Relaxed crystal structures

GaNHF (P-3m1), relaxed in HSE06+D3:
{"group": "P-3m1", "cell": {"a": 3.208, "c": 10.395}, "sites": [["Ga", "2d", "2/3", "1/3", 0.2231], ["N", "2d", "1/3", "2/3", 0.1591], ["H", "2d", "1/3", "2/3", 0.0614], ["F", "2d", "2/3", "1/3", 0.3874]]}

GaPHCl (P-3m1), relaxed in HSE06+D3:
{"group": "P-3m1", "cell": {"a": 3.893, "c": 12.329}, "sites": [["Ga", "2d", "2/3", "1/3", 0.2127], ["P", "2d", "1/3", "2/3", 0.1525], ["H", "2d", "1/3", "2/3", 0.0381], ["Cl", "2d", "2/3", "1/3", 0.3847]]}

CaGa4(OH)2S4 (P-3m1), relaxed in HSE06+D3:
{"group": "P-3m1", "cell": {"a": 3.562, "c": 20.311}, "sites": [["Ca", "1a", 0, 0, 0], ["O", "2d", "1/3", "2/3", 0.0555], ["H", "2d", "1/3", "2/3", 0.1024], ["S", "2d", "2/3", "1/3", 0.2008], ["Ga", "2c", 0, 0, 0.2537], ["Ga", "2c", 0, 0, 0.3736], ["S", "2d", "2/3", "1/3", 0.4262]]}

Ca5Ga12(OH)8S12Cl2 (P-3m1), relaxed in HSE06+D3:
{"group": "P-3m1", "cell": {"a": 3.586, "c": 72.044}, "sites": [["Ca", "1a", 0, 0, 0], ["O", "2d", "1/3", "2/3", 0.0155], ["H", "2d", "1/3", "2/3", 0.0288], ["S", "2d", "2/3", "1/3", 0.0564], ["Ga", "2c", 0, 0, 0.0712], ["Ga", "2c", 0, 0, 0.105], ["S", "2d", "2/3", "1/3", 0.1197], ["S", "2d", "1/3", "2/3", 0.1612], ["Ga", "2c", 0, 0, 0.1758], ["Ga", "2c", 0, 0, 0.2097], ["S", "2d", "1/3", "2/3", 0.2244], ["H", "2d", "2/3", "1/3", 0.2521], ["O", "2d", "2/3", "1/3", 0.2653], ["Ca", "2c", 0, 0, 0.2808], ["O", "2d", "1/3", "2/3", 0.2964], ["H", "2d", "1/3", "2/3", 0.3096], ["S", "2d", "2/3", "1/3", 0.3373], ["Ga", "2c", 0, 0, 0.352], ["Ga", "2c", 0, 0, 0.3859], ["S", "2d", "2/3", "1/3", 0.4006], ["H", "2d", "1/3", "2/3", 0.4282], ["O", "2d", "1/3", "2/3", 0.4414], ["Ca", "2c", 0, 0, 0.4567], ["Cl", "2d", "2/3", "1/3", 0.4794]]}

Ga11N11HF (Pmn21), relaxed in HSE06+D3:
{"group": "Pmn2_1", "cell": {"a": 3.168, "b": 32.238, "c": 5.147}, "sites": [["Ga", "2a", 0, 0.0141, 0.001], ["N", "2a", 0, 0.0141, 0.3781], ["Ga", "2a", 0, 0.0707, 0.501], ["N", "2a", 0, 0.0707, 0.8781], ["Ga", "2a", 0, 0.9011, 0.5011], ["N", "2a", 0, 0.9011, 0.8781], ["Ga", "2a", 0, 0.8444, 0.0011], ["N", "2a", 0, 0.8444, 0.3781], ["Ga", "2a", 0, 0.1838, 0.0011], ["N", "2a", 0, 0.1838, 0.3782], ["Ga", "2a", 0, 0.2404, 0.5011], ["N", "2a", 0, 0.2404, 0.8782], ["Ga", "2a", 0, 0.7314, 0.5011], ["N", "2a", 0, 0.7314, 0.8782], ["Ga", "2a", 0, 0.6747, 0.0009], ["N", "2a", 0, 0.6748, 0.3783], ["Ga", "2a", 0, 0.3533, 0.0014], ["N", "2a", 0, 0.3536, 0.3786], ["Ga", "2a", 0, 0.4104, 0.5035], ["N", "2a", 0, 0.41, 0.8775], ["Ga", "2a", 0, 0.5623, 0.5], ["N", "2a", 0, 0.5635, 0.8724], ["F", "2a", 0, 0.5109, 0.3686], ["H", "2a", 0, 0.5332, 0.9307]]}

Zn3Ga8O3N8HF (Pmn21), relaxed in HSE06+D3:
{"group": "Pmn2_1", "cell": {"a": 3.178, "b": 32.467, "c": 5.158}, "sites": [["Zn", "2a", 0, 0.0143, 0.0131], ["O", "2a", 0, 0.0158, 0.3946], ["Zn", "2a", 0, 0.0728, 0.513], ["O", "2a", 0, 0.071, 0.8937], ["Zn", "2a", 0, 0.8971, 0.5], ["O", "2a", 0, 0.8964, 0.8918], ["Ga", "2a", 0, 0.8403, 0.0023], ["N", "2a", 0, 0.8404, 0.3716], ["Ga", "2a", 0, 0.1864, -0.0061], ["N", "2a", 0, 0.1859, 0.371], ["Ga", "2a", 0, 0.2426, 0.4952], ["N", "2a", 0, 0.243, 0.8715], ["Ga", "2a", 0, 0.7294, 0.4941], ["N", "2a", 0, 0.7297, 0.8713], ["Ga", "2a", 0, 0.6733, -0.0056], ["N", "2a", 0, 0.6731, 0.3714], ["Ga", "2a", 0, 0.3546, -0.0054], ["N", "2a", 0, 0.3547, 0.3717], ["Ga", "2a", 0, 0.4111, 0.4969], ["N", "2a", 0, 0.4109, 0.8706], ["Ga", "2a", 0, 0.5618, 0.4933], ["N", "2a", 0, 0.5631, 0.8655], ["F", "2a", 0, 0.5107, 0.3635], ["H", "2a", 0, 0.533, 0.9231]]}

Zn4Ga7O4N7HF (Pmn21), relaxed in HSE06+D3:
{"group": "Pmn2_1", "cell": {"a": 3.188, "b": 32.278, "c": 5.148}, "sites": [["Zn", "2a", 0, 0.0144, 0.0131], ["O", "2a", 0, 0.0158, 0.3956], ["Zn", "2a", 0, 0.0731, 0.5131], ["O", "2a", 0, 0.0715, 0.8947], ["Zn", "2a", 0, 0.8965, 0.5002], ["O", "2a", 0, 0.896, 0.8927], ["Ga", "2a", 0, 0.8395, 0.0026], ["N", "2a", 0, 0.8394, 0.3725], ["Ga", "2a", 0, 0.1875, 0.9943], ["N", "2a", 0, 0.1867, 0.3719], ["Ga", "2a", 0, 0.2438, 0.4954], ["N", "2a", 0, 0.2445, 0.8724], ["Ga", "2a", 0, 0.7278, 0.4946], ["N", "2a", 0, 0.7286, 0.8722], ["Ga", "2a", 0, 0.6719, 0.9946], ["N", "2a", 0, 0.6709, 0.3724], ["Ga", "2a", 0, 0.3564, 0.9977], ["N", "2a", 0, 0.3557, 0.3727], ["Ga", "2a", 0, 0.4126, 0.495], ["O", "2a", 0, 0.411, 0.8668], ["Zn", "2a", 0, 0.5517, 0.5093], ["N", "2a", 0, 0.5629, 0.8787], ["F", "2a", 0, 0.5077, 0.2803], ["H", "2a", 0, 0.5336, 0.9541]]}

Zn4Ga7O4N7HF (Pm), relaxed in HSE06+D3:
{"group": "Pm", "cell": {"a": 32.533, "b": 3.182, "c": 5.161, "beta": 90.02}, "sites": [["Zn", "1a", 0.0148, 0, 0.013], ["O", "1a", 0.016, 0, 0.394], ["Zn", "1a", 0.0731, 0, 0.5132], ["O", "1a", 0.0718, 0, 0.8942], ["Zn", "1b", 0.1016, 0.5, 0.0125], ["O", "1b", 0.1029, 0.5, 0.3942], ["Zn", "1b", 0.1598, 0.5, 0.5126], ["O", "1b", 0.1583, 0.5, 0.8932], ["Zn", "1a", 0.1899, 0, -0.0004], ["O", "1a", 0.1905, 0, 0.3914], ["Ga", "1a", 0.2466, 0, 0.5019], ["N", "1a", 0.2465, 0, 0.8711], ["Ga", "1b", 0.2732, 0.5, 0.9935], ["N", "1b", 0.2726, 0.5, 0.3706], ["Ga", "1b", 0.3293, 0.5, 0.4947], ["N", "1b", 0.3297, 0.5, 0.8713], ["Ga", "1a", 0.3571, 0, 0.9941], ["N", "1a", 0.357, 0, 0.3714], ["Ga", "1a", 0.4134, 0, 0.4969], ["N", "1a", 0.4133, 0, 0.8704], ["Ga", "1b", 0.4405, 0.5, 0.9931], ["N", "1b", 0.439, 0.5, 0.3653], ["F", "1b", 0.4915, 0.5, 0.8634], ["H", "1b", 0.469, 0.5, 0.4232], ["Zn", "1b", 0.9863, 0.5, 0.512], ["O", "1b", 0.985, 0.5, 0.8937], ["Zn", "1b", 0.9281, 0.5, 0.0118], ["O", "1b", 0.9296, 0.5, 0.3923], ["Zn", "1a", 0.8979, 0, 0.4985], ["O", "1a", 0.8974, 0, 0.8903], ["Ga", "1a", 0.8413, 0, 0.0005], ["N", "1a", 0.8414, 0, 0.3697], ["Ga", "1b", 0.8146, 0.5, 0.492], ["N", "1b", 0.8153, 0.5, 0.8691], ["Ga", "1b", 0.7586, 0.5, 0.9931], ["N", "1b", 0.7582, 0.5, 0.3694], ["Ga", "1a", 0.7307, 0, 0.492], ["N", "1a", 0.7311, 0, 0.8691], ["Ga", "1a", 0.6748, 0, 0.9922], ["N", "1a", 0.6746, 0, 0.3691], ["Ga", "1b", 0.647, 0.5, 0.4924], ["N", "1b", 0.6469, 0.5, 0.8694], ["Ga", "1b", 0.5906, 0.5, 0.9946], ["N", "1b", 0.5908, 0.5, 0.3682], ["Ga", "1a", 0.5636, 0, 0.491], ["N", "1a", 0.565, 0, 0.8631], ["F", "1a", 0.5125, 0, 0.3623], ["H", "1a", 0.5349, 0, 0.9205]]}

Zn4Ga7O4N7HF (Pmn21), relaxed in HSE06+D3:
{"group": "Pmn2_1", "cell": {"a": 3.161, "b": 32.854, "c": 5.146}, "sites": [["Zn", "2a", 0, 0.0142, 0.0132], ["O", "2a", 0, 0.0159, 0.3953], ["Zn", "2a", 0, 0.0721, 0.5131], ["O", "2a", 0, 0.0703, 0.8944], ["Zn", "2a", 0, 0.8979, 0.5003], ["O", "2a", 0, 0.897, 0.8923], ["Ga", "2a", 0, 0.8415, 0.0027], ["N", "2a", 0, 0.8419, 0.3724], ["Ga", "2a", 0, 0.1849, 0.9944], ["N", "2a", 0, 0.1846, 0.3717], ["Ga", "2a", 0, 0.2407, 0.4956], ["N", "2a", 0, 0.2408, 0.8721], ["Ga", "2a", 0, 0.7317, 0.4946], ["N", "2a", 0, 0.7316, 0.872], ["Ga", "2a", 0, 0.6757, 0.995], ["N", "2a", 0, 0.6762, 0.372], ["Ga", "2a", 0, 0.351, 0.9972], ["N", "2a", 0, 0.3522, 0.3721], ["Ga", "2a", 0, 0.4081, 0.4957], ["O", "2a", 0, 0.4037, 0.8647], ["Zn", "2a", 0, 0.5564, 0.5019], ["N", "2a", 0, 0.5655, 0.8872], ["F", "2a", 0, 0.4802, 0.9291], ["H", "2a", 0, 0.5356, 0.9452]]}

Zn3Ga8O3N8HF (Pmn21), relaxed in HSE06+D3:
{"group": "Pmn2_1", "cell": {"a": 3.135, "b": 32.821, "c": 5.173}, "sites": [["Zn", "2a", 0, 0.0144, 0.0134], ["O", "2a", 0, 0.0161, 0.3933], ["Zn", "2a", 0, 0.0722, 0.5132], ["O", "2a", 0, 0.0704, 0.8923], ["Zn", "2a", 0, 0.8974, 0.5], ["O", "2a", 0, 0.8967, 0.8902], ["Ga", "2a", 0, 0.8412, 0.0019], ["N", "2a", 0, 0.8416, 0.3699], ["Ga", "2a", 0, 0.1856, 0.9934], ["N", "2a", 0, 0.1852, 0.3692], ["Ga", "2a", 0, 0.2412, 0.4946], ["N", "2a", 0, 0.2414, 0.8697], ["Ga", "2a", 0, 0.7308, 0.4935], ["N", "2a", 0, 0.7309, 0.8694], ["Ga", "2a", 0, 0.6754, 0.9939], ["N", "2a", 0, 0.6753, 0.3695], ["Ga", "2a", 0, 0.3529, 0.9934], ["N", "2a", 0, 0.3528, 0.3694], ["Ga", "2a", 0, 0.408, 0.4993], ["N", "2a", 0, 0.4084, 0.87], ["Ga", "2a", 0, 0.5615, 0.5007], ["N", "2a", 0, 0.5649, 0.871], ["F", "2a", 0, 0.4819, 0.9932], ["H", "2a", 0, 0.5351, 0.9305]]}

Zn3Ga8O3N8HF (Cmc21), relaxed in HSE06+D3:
{"group": "Cmc2_1", "cell": {"a": 3.174, "b": 65.707, "c": 5.161}, "sites": [["Zn", "4a", 0, 0.257, 0.0132], ["O", "4a", 0, 0.2579, 0.3945], ["Zn", "4a", 0, 0.286, 0.5131], ["O", "4a", 0, 0.2851, 0.8935], ["Zn", "4a", 0, 0.1992, 0.5001], ["O", "4a", 0, 0.1988, 0.8916], ["Ga", "4a", 0, 0.171, 0.0023], ["N", "4a", 0, 0.1711, 0.3715], ["Ga", "4a", 0, 0.3421, 0.9939], ["N", "4a", 0, 0.3419, 0.3709], ["Ga", "4a", 0, 0.3699, 0.4952], ["N", "4a", 0, 0.3701, 0.8714], ["Ga", "4a", 0, 0.1163, 0.4941], ["N", "4a", 0, 0.1163, 0.8712], ["Ga", "4a", 0, 0.0885, 0.9945], ["N", "4a", 0, 0.0885, 0.3712], ["Ga", "4a", 0, 0.4252, 0.9946], ["N", "4a", 0, 0.4254, 0.3716], ["Ga", "4a", 0, 0.4533, 0.4971], ["N", "4a", 0, 0.4529, 0.8704], ["Ga", "4a", 0, 0.0335, 0.4927], ["N", "4a", 0, 0.0337, 0.8651], ["F", "4a", 0, 0.0086, 0.3544], ["H", "4a", 0, 0.0187, 0.9212]]}
